Relaxed structures: F-43m InP(110) on P4/nmm LaOF(100)

1 cell of InP(110) on 1 of LaOF(100), with [1-10] along [010]; the film is strained by −1.5% and −2.5% in the plane and +1.5% along its normal. The learned potential PET-MAD placed the film on the substrate, for up to three pairs of terminations. DFT then relaxed up to 6 Å on each side of the interface, with the rest of the substrate held and the rest of the film rigid, and the same atoms of each slab alone.

The slab of P4/nmm LaOF(100) alone (9 F, 9 La and 9 O atoms), relaxed in r2SCAN+rVV10:
27
Lattice="4.0587 0 0 0 5.7971 0 0 0 30.24" pbc="T T F"
O 0.004 0.122 7.008
La 2.029 1.296 7.097
F 0.006 2.889 7.08
La 4.058 4.572 8.937
O 2.028 0.053 9.006
F 2.03 2.913 9.028
La 2.028 1.248 11.094
F 0 2.899 11.06
O 0 5.788 11.054
O 2.029 0 13.096
F 2.029 2.899 13.096
La 0 4.543 13.096
O 0 0 15.125
La 2.029 1.254 15.125
F 0 2.899 15.125
O 2.029 0 17.155
F 2.029 2.899 17.155
La 0 4.543 17.155
O 0 0.004 19.191
La 2.029 1.262 19.158
F 0 2.903 19.188
O 2.029 0.035 21.226
F 2.03 2.91 21.202
La 0 4.568 21.305
La 2.03 1.299 23.099
O 0 0.158 23.214
F 0 2.893 23.16

The strained slab of F-43m InP(110) alone (11 In and 11 P atoms), relaxed in r2SCAN+rVV10:
22
Lattice="4.0587 0 0 0 5.7971 0 0 0 35.84" pbc="T T F"
P 2.028 3.382 7.109
In 4.057 4.652 7.79
In 2.028 2.179 9.374
P 4.058 0.682 9.505
P 2.029 3.549 11.555
In 4.058 5.05 11.616
P 0 0.683 13.698
In 2.027 2.175 13.697
P 2.029 3.582 15.81
In 4.057 5.073 15.81
P 0 0.683 17.922
In 2.027 2.175 17.922
P 2.029 3.582 20.034
In 4.057 5.073 20.034
P 0 0.683 22.146
In 2.027 2.175 22.146
In 0.002 5.048 24.22
P 2.032 3.549 24.283
P 0.007 0.674 26.335
In 2.037 2.163 26.45
In 0.001 4.652 28.044
P 2.032 3.386 28.717
